Relaxed structures from a DFT study of Cr on W's site beside a vacancy of S in free-standing monolayer 2H-WS2

They can include metastable forms and reference structures, such as a clean host or a free molecule. Learned potentials proposed many of the starting structures, and made any amorphous part.

A slab (CrS71W35, charge +2, net moment 2 μB), relaxed in r2SCAN+rVV10:
107
Lattice="19.0199 0 0 -9.5099 16.4717 0 0 0 19" pbc="T T F"
S 3.165 1.849 7.923
S 15.852 1.849 7.926
S -1.617 4.605 7.928
S 1.614 4.605 7.927
S 9.509 12.778 7.941
S -7.89 15.509 7.879
S -4.734 15.547 7.945
S 4.733 15.548 7.947
S 7.889 15.51 7.88
S 6.342 1.844 7.97
S 9.51 1.836 7.981
S 12.677 1.845 7.972
S 4.763 4.581 7.98
S 7.925 4.58 7.99
S 11.094 4.58 7.991
S 14.255 4.581 7.982
S -3.179 7.327 7.98
S -0.001 7.325 7.972
S 3.177 7.327 7.979
S 6.344 7.32 7.988
S 9.509 7.313 7.99
S 12.674 7.319 7.989
S -4.753 10.055 7.977
S -1.588 10.066 7.976
S 1.586 10.066 7.975
S 4.752 10.055 7.977
S 7.92 10.051 7.977
S 11.098 10.051 7.977
S -6.326 12.783 7.951
S -3.161 12.805 7.965
S 0 12.808 7.972
S 3.16 12.805 7.966
S 6.325 12.783 7.952
S -1.581 15.561 7.97
S 1.581 15.561 7.971
S -0.002 1.751 8.147
Cr 9.51 16.255 9.325
W 6.335 0.01 9.524
W 9.509 0.002 9.539
W 12.683 0.01 9.526
W 4.737 2.739 9.529
W 7.924 2.746 9.547
W 11.095 2.746 9.548
W 14.281 2.739 9.532
W -1.597 2.821 9.466
W 1.595 2.821 9.465
W -3.173 5.495 9.545
W -0.001 5.469 9.514
W 3.171 5.495 9.543
W -1.587 8.236 9.539
W 1.585 8.236 9.539
W 4.756 8.234 9.549
W -6.337 10.974 9.536
W -3.173 10.982 9.539
W -0.001 10.979 9.539
W 3.172 10.982 9.539
W 6.336 10.974 9.536
W 9.509 10.974 9.531
W -7.922 13.722 9.486
W -4.756 13.72 9.517
W -1.584 13.728 9.534
W 1.583 13.728 9.534
W 4.754 13.72 9.518
W 7.921 13.723 9.487
W -6.346 16.469 9.471
W 6.345 16.469 9.473
W 6.338 5.493 9.553
W 9.509 5.488 9.557
W 12.68 5.493 9.555
W 7.928 8.233 9.552
W 11.091 8.233 9.553
W 14.262 8.234 9.55
S 3.078 1.828 11.049
S -7.981 15.619 10.974
S 7.981 15.62 10.975
S 6.322 1.828 11.098
S 9.509 1.826 11.11
S 12.696 1.828 11.1
S 15.94 1.828 11.051
S -1.562 4.558 11.089
S 1.561 4.558 11.088
S 4.748 4.565 11.103
S 7.92 4.571 11.118
S 11.098 4.571 11.119
S 14.271 4.565 11.105
S -3.166 7.323 11.11
S -0.001 7.303 11.09
S 3.164 7.322 11.109
S 6.34 7.323 11.118
S 9.509 7.319 11.121
S 12.678 7.323 11.119
S -4.755 10.07 11.109
S -1.587 10.067 11.104
S 1.585 10.067 11.103
S 4.754 10.069 11.109
S 7.924 10.074 11.106
S 11.094 10.074 11.106
S -6.353 12.825 11.079
S -3.175 12.819 11.096
S -0.001 12.813 11.1
S 3.174 12.819 11.096
S 6.351 12.825 11.08
S 9.51 12.829 11.067
S -4.779 15.564 11.063
S -1.595 15.561 11.096
S 1.593 15.56 11.097
S 4.778 15.564 11.064

A slab (CrS71W35, charge +2, net moment 4 μB), relaxed in r2SCAN+rVV10:
107
Lattice="19.0199 0 0 -9.5099 16.4717 0 0 0 19" pbc="T T F"
S 3.162 1.849 7.933
S 15.856 1.848 7.933
S -1.613 4.608 7.922
S 1.611 4.608 7.923
S 9.509 12.776 7.939
S -7.883 15.511 7.876
S -4.73 15.549 7.949
S 4.729 15.548 7.949
S 7.881 15.511 7.877
S 6.341 1.845 7.976
S 9.509 1.837 7.989
S 12.677 1.845 7.977
S 4.763 4.581 7.985
S 7.925 4.579 7.997
S 11.094 4.579 7.997
S 14.255 4.581 7.985
S -3.179 7.328 7.981
S -0.001 7.334 7.969
S 3.177 7.328 7.981
S 6.344 7.318 7.992
S 9.509 7.312 7.995
S 12.675 7.318 7.992
S 7.92 10.049 7.979
S 11.098 10.049 7.979
S -4.752 10.055 7.979
S -1.588 10.07 7.977
S 1.586 10.07 7.977
S 4.751 10.055 7.979
S -6.325 12.782 7.954
S -3.161 12.807 7.969
S -0.001 12.812 7.975
S 3.159 12.807 7.969
S 6.323 12.782 7.954
S -1.581 15.562 7.977
S 1.579 15.562 7.977
S -0.001 1.738 8.121
Cr 9.511 16.241 9.314
W 6.335 0.011 9.53
W 9.509 0.003 9.545
W 12.684 0.011 9.53
W 4.733 2.739 9.531
W 14.285 2.739 9.532
W -1.572 2.831 9.458
W 1.57 2.83 9.458
W -3.169 5.494 9.542
W -0.001 5.476 9.508
W 3.167 5.494 9.542
W -1.587 8.24 9.538
W 1.585 8.24 9.538
W -6.336 10.973 9.537
W -3.173 10.983 9.541
W -0.001 10.982 9.54
W 3.171 10.983 9.541
W 6.335 10.973 9.538
W 9.509 10.975 9.531
W -7.923 13.723 9.484
W -4.756 13.722 9.519
W -1.584 13.729 9.538
W 1.582 13.729 9.538
W 4.754 13.722 9.52
W 7.922 13.723 9.484
W -6.341 16.465 9.474
W 6.339 16.464 9.475
W 7.923 2.746 9.553
W 11.096 2.746 9.553
W 6.335 5.494 9.558
W 9.509 5.488 9.562
W 12.683 5.494 9.558
W 4.755 8.234 9.551
W 7.927 8.233 9.556
W 11.091 8.233 9.556
W 14.263 8.234 9.551
S 3.064 1.834 11.042
S 15.955 1.834 11.042
S -7.985 15.622 10.969
S 7.984 15.622 10.969
S 6.317 1.828 11.102
S 9.509 1.827 11.115
S 12.701 1.828 11.102
S -1.551 4.559 11.086
S 1.549 4.559 11.086
S 4.742 4.565 11.103
S 7.919 4.572 11.122
S 11.1 4.572 11.122
S 14.276 4.565 11.103
S -3.163 7.322 11.107
S -0.001 7.307 11.086
S 3.161 7.322 11.107
S 6.338 7.323 11.121
S 9.509 7.32 11.124
S 12.68 7.323 11.121
S -4.754 10.07 11.109
S -1.586 10.068 11.104
S 1.584 10.068 11.104
S 4.753 10.07 11.11
S 7.924 10.074 11.106
S 11.094 10.074 11.106
S -6.355 12.825 11.077
S -3.176 12.819 11.097
S -0.001 12.813 11.103
S 3.174 12.819 11.098
S 6.353 12.826 11.077
S 9.509 12.83 11.063
S -4.778 15.563 11.067
S -1.595 15.56 11.1
S 1.593 15.56 11.1
S 4.776 15.563 11.068

A slab (CrS71W35), relaxed in r2SCAN+rVV10:
107
Lattice="19.0199 0 0 -9.5099 16.4717 0 0 0 19" pbc="T T F"
S -0.001 1.753 7.931
S 3.151 1.848 7.908
S 15.867 1.848 7.911
S -1.596 4.558 7.908
S 1.595 4.559 7.906
S -0.001 7.32 7.941
S -6.341 12.809 7.941
S 6.34 12.809 7.942
S 9.509 12.805 7.936
S -7.957 15.56 7.905
S -4.761 15.559 7.939
S 4.76 15.559 7.942
S 7.955 15.56 7.907
S 6.332 1.837 7.958
S 9.51 1.835 7.968
S 12.688 1.837 7.961
S 4.755 4.574 7.957
S 7.924 4.575 7.97
S 11.096 4.575 7.972
S 14.264 4.574 7.959
S -3.174 7.314 7.955
S 3.173 7.314 7.953
S 6.34 7.318 7.966
S 9.51 7.317 7.971
S 12.679 7.317 7.968
S -4.758 10.063 7.96
S -1.587 10.065 7.954
S 1.587 10.066 7.954
S 4.757 10.063 7.96
S 7.924 10.062 7.96
S 11.095 10.061 7.961
S -3.171 12.811 7.953
S 0 12.813 7.957
S 3.17 12.811 7.954
S -1.587 15.561 7.958
S 1.587 15.562 7.959
W -1.535 2.736 9.439
W 1.534 2.736 9.438
Cr 9.51 16.439 9.369
W 3.132 0.013 9.471
W 6.326 0.004 9.513
W 9.51 0.001 9.524
W 12.693 0.004 9.515
W 15.887 0.013 9.473
W 4.728 2.742 9.512
W 7.917 2.744 9.529
W 11.102 2.744 9.53
W 14.291 2.742 9.514
W -3.158 5.475 9.512
W 0 5.461 9.477
W 3.157 5.475 9.51
W 6.333 5.487 9.528
W 9.51 5.488 9.535
W 12.686 5.487 9.53
W -4.752 8.232 9.524
W -1.585 8.228 9.511
W 1.584 8.228 9.51
W 4.751 8.232 9.523
W 7.923 8.236 9.529
W 11.096 8.236 9.53
W -6.344 10.988 9.518
W -3.172 10.982 9.518
W 0 10.979 9.516
W 3.171 10.982 9.518
W 6.343 10.988 9.519
W 9.51 10.987 9.516
W -7.933 13.745 9.485
W -4.765 13.73 9.505
W -1.589 13.729 9.517
W 1.588 13.729 9.518
W 4.765 13.73 9.507
W 7.932 13.745 9.486
S 3.073 1.825 11.033
S 15.947 1.825 11.035
S -1.54 4.514 11.042
S 1.54 4.514 11.041
S -8.021 15.649 10.971
S 8.022 15.649 10.972
S 6.312 1.827 11.079
S 9.509 1.828 11.089
S 12.707 1.827 11.082
S 4.734 4.565 11.08
S 7.918 4.572 11.093
S 11.101 4.572 11.095
S 14.285 4.566 11.082
S -3.158 7.306 11.078
S 0 7.29 11.058
S 3.157 7.305 11.077
S 6.334 7.32 11.09
S 9.509 7.323 11.094
S 12.685 7.32 11.091
S -4.757 10.07 11.082
S -1.585 10.059 11.076
S 1.584 10.059 11.076
S 4.756 10.07 11.082
S 7.926 10.077 11.084
S 11.093 10.077 11.084
S -6.358 12.838 11.068
S -3.181 12.818 11.075
S -0.001 12.812 11.078
S 3.18 12.818 11.076
S 6.358 12.837 11.069
S 9.51 12.84 11.059
S -4.796 15.571 11.054
S -1.597 15.559 11.079
S 1.596 15.559 11.08
S 4.796 15.57 11.056

A slab (CrS71W35, net moment 2 μB), relaxed in r2SCAN+rVV10:
107
Lattice="19.0199 0 0 -9.5099 16.4717 0 0 0 19" pbc="T T F"
S 3.172 1.851 7.923
S 15.847 1.85 7.924
S -1.608 4.584 7.918
S 1.607 4.584 7.917
S -6.325 12.789 7.949
S 6.325 12.789 7.95
S 9.509 12.79 7.946
S -7.904 15.515 7.883
S 7.903 15.515 7.885
S -4.743 15.554 7.947
S 4.743 15.554 7.949
S 6.341 1.84 7.971
S 9.51 1.837 7.987
S 12.679 1.84 7.972
S 4.762 4.58 7.979
S 7.926 4.578 7.992
S 11.093 4.578 7.992
S 14.257 4.58 7.98
S -3.177 7.32 7.973
S 0 7.328 7.957
S 3.176 7.321 7.973
S 6.342 7.318 7.987
S 9.51 7.316 7.993
S 12.677 7.318 7.988
S -4.754 10.058 7.977
S -1.586 10.067 7.97
S 1.585 10.067 7.97
S 4.753 10.058 7.977
S 7.923 10.054 7.978
S 11.096 10.054 7.977
S -3.164 12.808 7.966
S 0 12.813 7.972
S 3.164 12.808 7.967
S -1.582 15.561 7.972
S 1.581 15.561 7.973
S -0.001 1.723 8.096
Cr 9.509 16.278 9.336
W -1.568 2.789 9.449
W 1.567 2.789 9.448
W 3.154 0.014 9.471
W 6.334 0.005 9.525
W 9.51 0.002 9.541
W 12.685 0.005 9.527
W 15.865 0.014 9.473
W 4.74 2.744 9.525
W 7.918 2.745 9.549
W 11.101 2.745 9.549
W 14.279 2.744 9.527
W -3.16 5.487 9.534
W 0 5.471 9.496
W 3.159 5.487 9.533
W -4.753 8.232 9.545
W -1.586 8.233 9.528
W 1.586 8.233 9.528
W 4.752 8.232 9.545
W -6.339 10.98 9.534
W -3.169 10.981 9.535
W 0 10.98 9.533
W 3.168 10.981 9.535
W 6.338 10.98 9.535
W 9.509 10.98 9.53
W -7.914 13.727 9.487
W -4.759 13.725 9.516
W -1.587 13.729 9.533
W 1.586 13.729 9.533
W 4.759 13.725 9.518
W 7.914 13.727 9.488
W 6.337 5.491 9.551
W 9.51 5.489 9.557
W 12.682 5.491 9.552
W 7.923 8.235 9.551
W 11.096 8.235 9.551
S 3.076 1.836 11.045
S 15.943 1.836 11.046
S -7.994 15.624 10.973
S 7.994 15.624 10.975
S 6.316 1.826 11.098
S 9.509 1.827 11.109
S 12.703 1.826 11.099
S -1.544 4.539 11.072
S 1.543 4.538 11.072
S 4.739 4.566 11.098
S 7.919 4.572 11.116
S 11.1 4.572 11.117
S 14.28 4.566 11.1
S -3.159 7.312 11.1
S 0 7.297 11.075
S 3.158 7.312 11.099
S 6.334 7.322 11.114
S 9.51 7.323 11.116
S 12.685 7.322 11.114
S -4.753 10.07 11.101
S -1.584 10.062 11.095
S 1.583 10.062 11.095
S 4.752 10.07 11.101
S 7.926 10.076 11.102
S 11.093 10.077 11.102
S -6.351 12.829 11.08
S -3.178 12.818 11.091
S -0.001 12.813 11.095
S 3.177 12.818 11.092
S 6.35 12.828 11.081
S 9.51 12.839 11.062
S -4.789 15.57 11.061
S -1.596 15.559 11.096
S 1.595 15.559 11.096
S 4.788 15.57 11.063

A slab (CrS71W35, net moment 4 μB), relaxed in r2SCAN+rVV10:
107
Lattice="19.0199 0 0 -9.5099 16.4717 0 0 0 19" pbc="T T F"
S 3.177 1.842 7.942
S 15.829 1.838 7.943
S -1.61 4.613 7.937
S 1.6 4.588 7.943
S -7.844 15.486 7.864
S 7.883 15.526 7.913
S 6.342 1.84 7.985
S 9.505 1.837 8.001
S 12.668 1.844 7.988
S 4.759 4.581 7.996
S 7.923 4.58 8.008
S 11.089 4.581 8.009
S 14.254 4.589 7.996
S -3.176 7.327 8
S 0.002 7.33 7.988
S 3.174 7.323 7.995
S 6.34 7.32 8.007
S 9.507 7.318 8.01
S 12.676 7.321 8.008
S -4.747 10.054 7.998
S -1.582 10.065 7.996
S 1.587 10.067 7.995
S 4.753 10.059 7.999
S 7.921 10.056 7.999
S 11.098 10.052 7.998
S -6.311 12.774 7.967
S -3.156 12.801 7.987
S 0.003 12.808 7.993
S 3.164 12.804 7.989
S 6.331 12.793 7.976
S 9.512 12.785 7.962
S -4.725 15.547 7.961
S 4.718 15.542 7.956
S -1.577 15.557 7.989
S 1.576 15.558 7.991
S -0.018 1.701 8.164
Cr 9.595 16.184 9.339
W 3.178 0.004 9.485
W 6.341 0.003 9.542
W 12.678 0.006 9.543
W 15.811 -0.001 9.492
W 4.743 2.742 9.54
W -1.602 2.83 9.462
W 1.579 2.788 9.473
W 14.27 2.75 9.541
W 0.003 5.477 9.529
W -7.904 13.707 9.501
W -4.747 13.72 9.535
W 4.755 13.727 9.539
W 7.926 13.734 9.512
W 9.507 0.002 9.558
W 7.917 2.746 9.564
W 11.092 2.746 9.565
W -3.168 5.494 9.558
W 3.157 5.489 9.553
W 6.335 5.491 9.568
W 9.506 5.491 9.574
W 12.679 5.494 9.57
W -4.754 8.234 9.568
W -1.584 8.236 9.557
W 1.587 8.235 9.555
W 4.752 8.234 9.566
W 7.922 8.235 9.57
W 11.093 8.234 9.571
W -6.332 10.972 9.555
W -3.165 10.978 9.559
W 0.002 10.98 9.559
W 3.171 10.98 9.559
W 6.337 10.98 9.557
W 9.511 10.98 9.55
W -1.581 13.726 9.554
W 1.585 13.727 9.554
S -7.954 15.595 11.006
S 7.969 15.65 10.993
S 3.087 1.829 11.065
S 6.317 1.826 11.114
S 9.504 1.828 11.126
S 12.693 1.831 11.113
S 15.926 1.834 11.054
S 1.554 4.537 11.1
S -1.554 4.555 11.105
S 4.738 4.563 11.113
S 7.916 4.572 11.132
S 11.094 4.573 11.133
S 14.272 4.57 11.119
S -3.163 7.317 11.125
S 0.003 7.303 11.105
S 3.161 7.312 11.123
S 6.334 7.32 11.133
S 9.507 7.322 11.136
S 12.68 7.322 11.135
S -4.75 10.068 11.126
S -1.581 10.064 11.123
S 1.586 10.063 11.121
S 4.754 10.07 11.125
S 7.926 10.076 11.123
S 11.094 10.074 11.122
S -6.339 12.819 11.098
S -3.171 12.816 11.113
S 0.002 12.813 11.119
S 3.177 12.817 11.114
S 6.356 12.833 11.101
S 9.519 12.836 11.084
S -4.773 15.565 11.081
S -1.592 15.558 11.115
S 1.589 15.56 11.114
S 4.762 15.563 11.092

A slab (CrS71W35, charge +1, net moment 1 μB), relaxed in r2SCAN+rVV10:
107
Lattice="19.0199 0 0 -9.5099 16.4717 0 0 0 19" pbc="T T F"
S 3.171 1.849 7.915
S 15.848 1.849 7.918
S -1.614 4.595 7.925
S 1.613 4.594 7.924
S -6.324 12.785 7.947
S 6.324 12.786 7.948
S 9.51 12.789 7.944
S -7.905 15.512 7.888
S 7.904 15.513 7.89
S -4.739 15.551 7.943
S 4.739 15.551 7.945
S 6.341 1.842 7.964
S 9.51 1.837 7.976
S 12.679 1.842 7.967
S 4.763 4.583 7.974
S 7.927 4.58 7.983
S 11.094 4.58 7.984
S 14.257 4.582 7.977
S -3.178 7.324 7.974
S 0 7.324 7.966
S 3.178 7.324 7.972
S 6.343 7.32 7.981
S 9.51 7.318 7.985
S 12.677 7.319 7.983
S -4.754 10.057 7.974
S -1.585 10.064 7.97
S 1.585 10.064 7.97
S 4.753 10.058 7.974
S 7.924 10.055 7.973
S 11.096 10.054 7.973
S -3.162 12.804 7.961
S 0 12.81 7.968
S 3.163 12.805 7.962
S -1.58 15.56 7.964
S 1.581 15.56 7.965
S -0.001 1.756 8.126
Cr 9.511 16.297 9.337
W 3.157 0.006 9.467
W 6.337 0.007 9.518
W 9.51 0.003 9.533
W 12.683 0.007 9.521
W 15.862 0.005 9.47
W 4.741 2.743 9.523
W 7.921 2.747 9.54
W 11.098 2.747 9.541
W 14.279 2.742 9.526
W -1.595 2.799 9.459
W 1.595 2.798 9.458
W -3.169 5.493 9.537
W 0 5.469 9.507
W 3.169 5.493 9.535
W 6.34 5.492 9.545
W 9.51 5.49 9.549
W 12.68 5.492 9.547
W -1.587 8.233 9.532
W 1.587 8.233 9.532
W 4.756 8.234 9.542
W 7.925 8.235 9.546
W 11.095 8.235 9.546
W 14.264 8.234 9.544
W -3.169 10.98 9.533
W 0 10.979 9.532
W 3.169 10.98 9.533
W 6.34 10.977 9.532
W 9.51 10.981 9.527
W 12.68 10.977 9.532
W -7.913 13.723 9.487
W -4.756 13.722 9.512
W -1.586 13.728 9.528
W 1.586 13.728 9.528
W 4.756 13.722 9.514
W 7.913 13.724 9.488
S 3.09 1.826 11.045
S 15.931 1.827 11.047
S -7.984 15.619 10.972
S 7.985 15.62 10.973
S 6.322 1.827 11.09
S 9.509 1.828 11.101
S 12.697 1.827 11.093
S -1.559 4.548 11.077
S 1.559 4.546 11.075
S 4.747 4.567 11.096
S 7.922 4.571 11.109
S 11.097 4.572 11.11
S 14.272 4.567 11.098
S -3.165 7.319 11.103
S 0 7.301 11.083
S 3.165 7.319 11.101
S 6.339 7.322 11.11
S 9.509 7.322 11.112
S 12.681 7.322 11.111
S -4.755 10.071 11.101
S -1.584 10.064 11.096
S 1.584 10.064 11.096
S 4.754 10.07 11.1
S 7.927 10.075 11.1
S 11.093 10.075 11.1
S -6.347 12.825 11.077
S -3.176 12.818 11.088
S 0 12.814 11.092
S 3.175 12.817 11.089
S 6.347 12.825 11.078
S 9.51 12.837 11.064
S -4.782 15.568 11.055
S -1.593 15.559 11.089
S 1.592 15.559 11.09
S 4.782 15.567 11.057

A slab (CrS71W35, charge +1, net moment 3 μB), relaxed in r2SCAN+rVV10:
107
Lattice="19.0199 0 0 -9.5099 16.4717 0 0 0 19" pbc="T T F"
S 15.853 1.84 7.933
S 3.17 1.856 7.937
S -1.608 4.613 7.917
S 1.612 4.588 7.929
S 9.512 12.78 7.946
S -7.886 15.508 7.873
S 4.727 15.545 7.948
S 7.891 15.516 7.892
S 6.342 1.842 7.979
S 9.508 1.837 7.992
S 12.677 1.843 7.977
S 4.763 4.58 7.989
S 7.926 4.579 8
S 11.094 4.578 8
S 14.255 4.581 7.985
S -3.178 7.327 7.984
S 0.002 7.332 7.97
S 3.178 7.322 7.982
S 6.344 7.317 7.996
S 9.509 7.313 7.999
S 12.676 7.319 7.995
S 11.099 10.05 7.984
S -4.753 10.058 7.985
S -1.587 10.069 7.979
S 1.586 10.068 7.98
S 4.752 10.055 7.984
S 7.922 10.051 7.984
S -6.325 12.786 7.959
S -3.163 12.808 7.975
S -0.002 12.812 7.979
S 3.161 12.805 7.973
S 6.326 12.784 7.956
S -4.74 15.554 7.954
S -1.583 15.562 7.98
S 1.578 15.561 7.98
S -0.003 1.729 8.12
Cr 9.551 16.248 9.329
W -1.572 2.835 9.445
W 3.155 0.01 9.478
W 6.333 0.007 9.534
W 9.508 0.003 9.548
W 12.684 0.01 9.532
W 4.745 2.744 9.537
W 14.285 2.74 9.53
W 1.574 2.8 9.469
W -3.165 5.489 9.542
W 0.003 5.473 9.509
W 3.162 5.491 9.546
W -1.586 8.239 9.54
W 1.588 8.235 9.539
W -6.338 10.977 9.543
W -3.171 10.982 9.545
W 0 10.981 9.543
W 3.17 10.982 9.544
W 6.336 10.974 9.542
W 9.511 10.976 9.536
W -7.923 13.72 9.491
W -4.757 13.726 9.525
W -1.586 13.73 9.542
W 1.584 13.727 9.541
W 4.756 13.722 9.523
W 7.922 13.726 9.491
W 6.333 16.46 9.478
W 7.92 2.747 9.557
W 11.098 2.744 9.556
W 6.338 5.491 9.562
W 9.51 5.488 9.566
W 12.683 5.493 9.559
W -4.756 8.235 9.555
W 4.755 8.232 9.554
W 7.926 8.234 9.56
W 11.094 8.232 9.559
S 15.959 1.834 11.039
S -7.988 15.623 10.987
S 7.985 15.627 10.969
S 3.079 1.836 11.056
S 6.32 1.826 11.109
S 9.509 1.827 11.118
S 12.704 1.828 11.104
S 1.55 4.548 11.089
S -1.546 4.555 11.087
S 4.742 4.566 11.109
S 7.92 4.572 11.126
S 11.101 4.571 11.124
S 14.279 4.564 11.106
S -3.162 7.317 11.109
S 0.001 7.302 11.087
S 3.161 7.316 11.112
S 6.337 7.322 11.124
S 9.51 7.321 11.127
S 12.683 7.322 11.124
S -4.754 10.071 11.113
S -1.584 10.066 11.107
S 1.585 10.065 11.106
S 4.753 10.069 11.112
S 7.925 10.075 11.111
S 11.094 10.073 11.111
S -6.353 12.828 11.085
S -3.178 12.82 11.101
S -0.001 12.813 11.105
S 3.176 12.818 11.101
S 6.354 12.826 11.084
S 9.512 12.832 11.07
S -4.787 15.57 11.071
S -1.596 15.56 11.105
S 1.593 15.56 11.102
S 4.774 15.562 11.073

A slab (CrS71W35, charge +1, net moment 5 μB), relaxed in r2SCAN+rVV10:
107
Lattice="19.0199 0 0 -9.5099 16.4717 0 0 0 19" pbc="T T F"
S 3.181 1.831 7.931
S 15.839 1.83 7.931
S -1.608 4.621 7.928
S 1.608 4.62 7.929
S 9.509 12.779 7.944
S -7.849 15.502 7.877
S -4.71 15.538 7.943
S 4.708 15.538 7.944
S 7.846 15.501 7.876
S 6.347 1.844 7.971
S 9.509 1.837 7.983
S 12.672 1.844 7.971
S 4.763 4.587 7.98
S 7.927 4.582 7.993
S 11.092 4.582 7.992
S 14.256 4.586 7.98
S -3.178 7.332 7.986
S -0.001 7.337 7.981
S 3.177 7.331 7.987
S 6.342 7.321 7.993
S 9.509 7.317 7.994
S 12.676 7.321 7.993
S -4.75 10.056 7.984
S -1.585 10.068 7.985
S 1.583 10.068 7.985
S 4.749 10.056 7.985
S 7.92 10.051 7.984
S 11.098 10.051 7.984
S -6.32 12.778 7.958
S -3.158 12.8 7.975
S -0.001 12.808 7.98
S 3.156 12.8 7.975
S 6.318 12.777 7.958
S -1.575 15.557 7.975
S 1.573 15.557 7.976
S 0 1.72 8.163
Cr 9.508 16.171 9.315
W 6.344 0.007 9.528
W 9.509 0.005 9.543
W 12.674 0.007 9.528
W 4.744 2.745 9.525
W 7.924 2.747 9.548
W 11.095 2.747 9.548
W 14.276 2.744 9.525
W -1.597 2.836 9.456
W 1.598 2.835 9.456
W -3.17 5.497 9.545
W 0 5.485 9.523
W 3.169 5.497 9.545
W -1.587 8.24 9.548
W 1.586 8.24 9.548
W -6.335 10.972 9.543
W -3.17 10.979 9.548
W -0.001 10.982 9.549
W 3.168 10.979 9.548
W 6.333 10.971 9.543
W 9.509 10.977 9.536
W -7.918 13.716 9.49
W -4.749 13.72 9.524
W -1.583 13.726 9.542
W 1.581 13.726 9.542
W 4.747 13.72 9.524
W 7.916 13.715 9.49
W -6.301 16.458 9.475
W 6.3 16.456 9.475
W 6.338 5.493 9.555
W 9.51 5.491 9.559
W 12.681 5.493 9.555
W -4.757 8.236 9.555
W 4.756 8.236 9.556
W 7.926 8.233 9.557
W 11.093 8.233 9.557
S 3.09 1.827 11.04
S 15.93 1.827 11.04
S -7.952 15.62 10.978
S 7.95 15.617 10.978
S 6.323 1.831 11.097
S 9.51 1.83 11.112
S 12.696 1.831 11.097
S -1.562 4.561 11.095
S 1.561 4.561 11.095
S 4.746 4.567 11.102
S 7.921 4.572 11.118
S 11.098 4.572 11.118
S 14.273 4.566 11.102
S -3.167 7.32 11.114
S -0.001 7.313 11.099
S 3.166 7.32 11.114
S 6.339 7.321 11.122
S 9.509 7.32 11.124
S 12.68 7.321 11.121
S -4.755 10.069 11.116
S -1.586 10.068 11.113
S 1.584 10.068 11.113
S 4.753 10.069 11.116
S 7.926 10.073 11.11
S 11.093 10.073 11.11
S -6.349 12.822 11.084
S -3.173 12.816 11.103
S -0.001 12.815 11.109
S 3.171 12.816 11.103
S 6.347 12.821 11.084
S 9.509 12.832 11.07
S -4.756 15.558 11.075
S -1.589 15.561 11.101
S 1.588 15.561 11.101
S 4.754 15.558 11.075

A slab (CrS71W35, charge +1, net moment 1 μB), relaxed in HSE06:
107
Lattice="18.9535 0 0 -9.4768 16.4142 0 0 0 19" pbc="T T F"
S 3.166 1.841 7.927
S 15.787 1.841 7.928
S -1.613 4.59 7.933
S 1.613 4.59 7.933
S -7.848 15.447 7.885
S 7.848 15.447 7.885
S 6.323 1.836 7.972
S 9.477 1.832 7.985
S 12.631 1.837 7.973
S 4.748 4.57 7.984
S 7.9 4.566 7.993
S 11.054 4.566 7.993
S 14.205 4.57 7.985
S -3.168 7.303 7.985
S 0 7.301 7.979
S 3.168 7.303 7.985
S 6.321 7.296 7.994
S 9.477 7.293 7.997
S 12.632 7.296 7.994
S -4.736 10.022 7.985
S -1.579 10.029 7.982
S 1.579 10.029 7.982
S 4.736 10.022 7.985
S 7.896 10.019 7.985
S 11.058 10.019 7.985
S -6.298 12.736 7.957
S 6.298 12.736 7.957
S 9.477 12.741 7.953
S -3.149 12.757 7.972
S 0 12.764 7.978
S 3.149 12.757 7.972
S -4.712 15.493 7.951
S -1.572 15.504 7.973
S 1.572 15.504 7.974
S 4.711 15.493 7.951
S 0 1.755 8.158
Cr 9.477 16.192 9.333
W 3.161 -0.001 9.472
W 6.32 0.007 9.523
W 9.477 0.003 9.537
W 12.634 0.007 9.524
W 15.792 -0.001 9.473
W 4.729 2.735 9.527
W 7.895 2.738 9.544
W 11.059 2.738 9.545
W 14.224 2.736 9.527
W -1.6 2.808 9.462
W 1.6 2.808 9.461
W -3.161 5.479 9.544
W 0 5.454 9.517
W 3.16 5.479 9.543
W -1.582 8.206 9.54
W 1.582 8.206 9.54
W -6.315 10.937 9.539
W -3.157 10.941 9.541
W 0 10.942 9.54
W 3.157 10.941 9.54
W 6.315 10.937 9.539
W 9.477 10.941 9.534
W -7.883 13.668 9.491
W -4.735 13.673 9.518
W -1.579 13.679 9.534
W 1.579 13.679 9.534
W 4.735 13.673 9.519
W 7.883 13.669 9.492
W 6.319 5.474 9.552
W 9.477 5.472 9.556
W 12.634 5.474 9.553
W -4.74 8.207 9.551
W 4.74 8.207 9.551
W 7.898 8.206 9.554
W 11.056 8.206 9.554
S 3.087 1.821 11.043
S 15.867 1.821 11.044
S -7.935 15.557 10.978
S 7.936 15.557 10.978
S 6.303 1.821 11.091
S 9.477 1.822 11.101
S 12.65 1.821 11.092
S -1.559 4.543 11.082
S 1.559 4.543 11.082
S 4.734 4.552 11.098
S 7.895 4.556 11.111
S 11.058 4.556 11.111
S 14.22 4.552 11.099
S -3.156 7.297 11.106
S 0 7.279 11.087
S 3.156 7.297 11.106
S 6.317 7.296 11.113
S 9.477 7.296 11.115
S 12.636 7.297 11.114
S -4.737 10.036 11.104
S -1.578 10.03 11.1
S 1.578 10.03 11.1
S 4.737 10.036 11.104
S 7.899 10.039 11.103
S 11.054 10.04 11.103
S -6.322 12.778 11.079
S -3.162 12.773 11.091
S 0 12.77 11.094
S 3.162 12.773 11.091
S 6.322 12.778 11.079
S 9.477 12.791 11.064
S -4.755 15.511 11.058
S -1.585 15.506 11.09
S 1.585 15.506 11.09
S 4.755 15.511 11.058
